Relaxed crystal structures

PbZnTe2 (P3m1), relaxed in r2SCAN:
{"group": "P3m1", "cell": {"a": 4.427, "c": 7.724}, "sites": [["Te", "1a", 0, 0, 0], ["Zn", "1b", "1/3", "2/3", 0.1119], ["Te", "1b", "1/3", "2/3", 0.4569], ["Pb", "1c", "2/3", "1/3", 0.6715]]}

PbZn4Te5 (P3m1), relaxed in r2SCAN:
{"group": "P3m1", "cell": {"a": 4.359, "c": 18.342}, "sites": [["Te", "1a", 0, 0, 0], ["Zn", "1b", "1/3", "2/3", 0.0509], ["Te", "1b", "1/3", "2/3", 0.1954], ["Zn", "1c", "2/3", "1/3", 0.2419], ["Te", "1c", "2/3", "1/3", 0.3869], ["Zn", "1a", 0, 0, 0.4336], ["Te", "1a", 0, 0, 0.5786], ["Zn", "1b", "1/3", "2/3", 0.6244], ["Te", "1b", "1/3", "2/3", 0.7692], ["Pb", "1c", "2/3", "1/3", 0.8621]]}

PbMgZn2Te4 (R3m), relaxed in r2SCAN:
{"group": "R3m", "cell": {"a": 4.426, "c": 45.135}, "sites": [["Te", "3a", 0, 0, 0], ["Mg", "3a", 0, 0, 0.3577], ["Te", "3a", 0, 0, 0.4199], ["Zn", "3a", 0, 0, 0.7718], ["Te", "3a", 0, 0, 0.8306], ["Zn", "3a", 0, 0, 0.1818], ["Te", "3a", 0, 0, 0.2407], ["Pb", "3a", 0, 0, 0.6111]]}

ZnGeTe2 (P3m1), relaxed in r2SCAN:
{"group": "P3m1", "cell": {"a": 4.271, "c": 7.25}, "sites": [["Te", "1a", 0, 0, 0], ["Zn", "1b", "1/3", "2/3", 0.1303], ["Te", "1b", "1/3", "2/3", 0.4992], ["Ge", "1c", "2/3", "1/3", 0.6915]]}

Pb4ZnTe5 (P3m1), relaxed in r2SCAN:
{"group": "P3m1", "cell": {"a": 4.534, "c": 19.393}, "sites": [["Te", "1a", 0, 0, 0], ["Zn", "1b", "1/3", "2/3", 0.0448], ["Te", "1b", "1/3", "2/3", 0.1803], ["Pb", "1c", "2/3", "1/3", 0.264], ["Te", "1a", 0, 0, 0.382], ["Pb", "1b", "1/3", "2/3", 0.4688], ["Te", "1c", "2/3", "1/3", 0.586], ["Pb", "1a", 0, 0, 0.673], ["Te", "1b", "1/3", "2/3", 0.7904], ["Pb", "1c", "2/3", "1/3", 0.877]]}

Pb3MgZnTe5 (R3m), relaxed in r2SCAN:
{"group": "R3m", "cell": {"a": 4.519, "c": 57.98}, "sites": [["Te", "3a", 0, 0, 0], ["Mg", "3a", 0, 0, 0.3516], ["Te", "3a", 0, 0, 0.3998], ["Zn", "3a", 0, 0, 0.7467], ["Te", "3a", 0, 0, 0.7923], ["Pb", "3a", 0, 0, 0.1537], ["Te", "3a", 0, 0, 0.5269], ["Pb", "3a", 0, 0, 0.8893], ["Te", "3a", 0, 0, 0.2624], ["Pb", "3a", 0, 0, 0.6247]]}

Pb2ZnTe3 (R3m), relaxed in r2SCAN:
{"group": "R3m", "cell": {"a": 4.488, "c": 69.199}, "sites": [["Te", "3a", 0, 0, 0], ["Zn", "3a", 0, 0, 0.6797], ["Te", "3a", 0, 0, 0.7178], ["Zn", "3a", 0, 0, 0.3958], ["Te", "3a", 0, 0, 0.434], ["Pb", "3a", 0, 0, 0.1245], ["Te", "3a", 0, 0, 0.8247], ["Pb", "3a", 0, 0, 0.5159], ["Te", "3a", 0, 0, 0.2159], ["Pb", "3a", 0, 0, 0.9072], ["Te", "3a", 0, 0, 0.6072], ["Pb", "3a", 0, 0, 0.2984]]}

ZnTe (P63mc), relaxed in LDA:
{"group": "P6_3mc", "cell": {"a": 4.227, "c": 6.962}, "sites": [["Zn", "2b", "1/3", "2/3", 0], ["Te", "2b", "1/3", "2/3", 0.3733]]}
